Relaxed crystal structures

BaCu3Se3 (Pm-3n), relaxed in r2SCAN+rVV10:
{"group": "Pm-3n", "cell": {"a": 6.742}, "sites": [["Ba", "2a", 0, 0, 0], ["Cu", "6c", 0.25, 0, 0.5], ["Se", "6d", 0.25, 0.5, 0]]}

Cu2InBSe4 (I-4), relaxed in PBEsol:
{"group": "I-4", "cell": {"a": 5.457, "c": 10.813}, "sites": [["Cu", "2a", 0, 0, 0], ["Cu", "2c", 0, 0.5, 0.25], ["In", "2b", 0, 0, 0.5], ["B", "2d", 0, 0.5, 0.75], ["Se", "8g", 0.2056, 0.2582, 0.8572]]}

Cu2B2SeS3 (C2), relaxed in r2SCAN+rVV10:
{"group": "C2", "cell": {"a": 10.408, "b": 4.996, "c": 5.101, "beta": 118.38}, "sites": [["Cu", "4c", 0.1337, 0, 0.8731], ["B", "4c", 0.1283, 0.5227, 0.388], ["Se", "2a", 0, 0.3098, 0], ["S", "2b", 0, 0.7174, 0.5], ["S", "4c", 0.2499, 0.7674, 0.3054]]}

BaCu3Se3 (C2/m), relaxed in r2SCAN+rVV10:
{"group": "C2/m", "cell": {"a": 12.681, "b": 4.14, "c": 11.326, "beta": 94.52}, "sites": [["Ba", "4i", 0.2987, 0, 0.2189], ["Cu", "4i", 0.0277, 0, 0.134], ["Cu", "4i", 0.0374, 0, 0.3616], ["Cu", "4i", 0.6578, 0, 0.4494], ["Se", "4i", 0.8626, 0, 0.0258], ["Se", "4i", 0.5825, 0, 0.2483], ["Se", "4i", 0.8622, 0, 0.4399]]}

BaCu2ZnSe3 (P42/mmc), relaxed in r2SCAN+rVV10:
{"group": "P4_2/mmc", "cell": {"a": 6.856, "c": 6.825}, "sites": [["Ba", "2c", 0, 0.5, 0], ["Cu", "4k", 0.256, 0.5, 0.5], ["Zn", "2e", 0, 0, 0.25], ["Se", "2f", 0.5, 0.5, 0.25], ["Se", "4j", 0.2546, 0, 0]]}
